Relaxed crystal structures

TmCuSi (P63/mmc), relaxed in PBE:
{"group": "P6_3/mmc", "cell": {"a": 4.113, "c": 7.367}, "sites": [["Tm", "2a", 0, 0, 0], ["Cu", "2c", "1/3", "2/3", 0.25], ["Si", "2d", "1/3", "2/3", 0.75]]}

LaCuSi (P63/mmc), relaxed in PBE:
{"group": "P6_3/mmc", "cell": {"a": 4.234, "c": 8.337}, "sites": [["La", "2a", 0, 0, 0], ["Cu", "2c", "1/3", "2/3", 0.25], ["Si", "2d", "1/3", "2/3", 0.75]]}

TmAuSi (P63/mmc), relaxed in PBE:
{"group": "P6_3/mmc", "cell": {"a": 4.262, "c": 7.693}, "sites": [["Tm", "2a", 0, 0, 0], ["Au", "2c", "1/3", "2/3", 0.25], ["Si", "2d", "1/3", "2/3", 0.75]]}

PrPtSi (P63/mmc), relaxed in PBE:
{"group": "P6_3/mmc", "cell": {"a": 4.191, "c": 8.686}, "sites": [["Pr", "2a", 0, 0, 0], ["Pt", "2c", "1/3", "2/3", 0.25], ["Si", "2d", "1/3", "2/3", 0.75]]}

LaPdSi (P63/mmc), relaxed in PBE:
{"group": "P6_3/mmc", "cell": {"a": 4.258, "c": 8.649}, "sites": [["La", "2a", 0, 0, 0], ["Pd", "2c", "1/3", "2/3", 0.25], ["Si", "2d", "1/3", "2/3", 0.75]]}

SrPtSi (P63/mmc), relaxed in PBE:
{"group": "P6_3/mmc", "cell": {"a": 4.154, "c": 9.472}, "sites": [["Sr", "2a", 0, 0, 0], ["Pt", "2c", "1/3", "2/3", 0.25], ["Si", "2d", "1/3", "2/3", 0.75]]}

NdPdSi (P63/mmc), relaxed in PBE:
{"group": "P6_3/mmc", "cell": {"a": 4.216, "c": 8.449}, "sites": [["Nd", "2a", 0, 0, 0], ["Pd", "2c", "1/3", "2/3", 0.25], ["Si", "2d", "1/3", "2/3", 0.75]]}

TbAuSi (P63/mmc), relaxed in PBE:
{"group": "P6_3/mmc", "cell": {"a": 4.29, "c": 7.904}, "sites": [["Tb", "2a", 0, 0, 0], ["Au", "2c", "1/3", "2/3", 0.25], ["Si", "2d", "1/3", "2/3", 0.75]]}

GdAuSi (P63/mmc), relaxed in PBE:
{"group": "P6_3/mmc", "cell": {"a": 4.307, "c": 7.99}, "sites": [["Gd", "2a", 0, 0, 0], ["Au", "2c", "1/3", "2/3", 0.25], ["Si", "2d", "1/3", "2/3", 0.75]]}
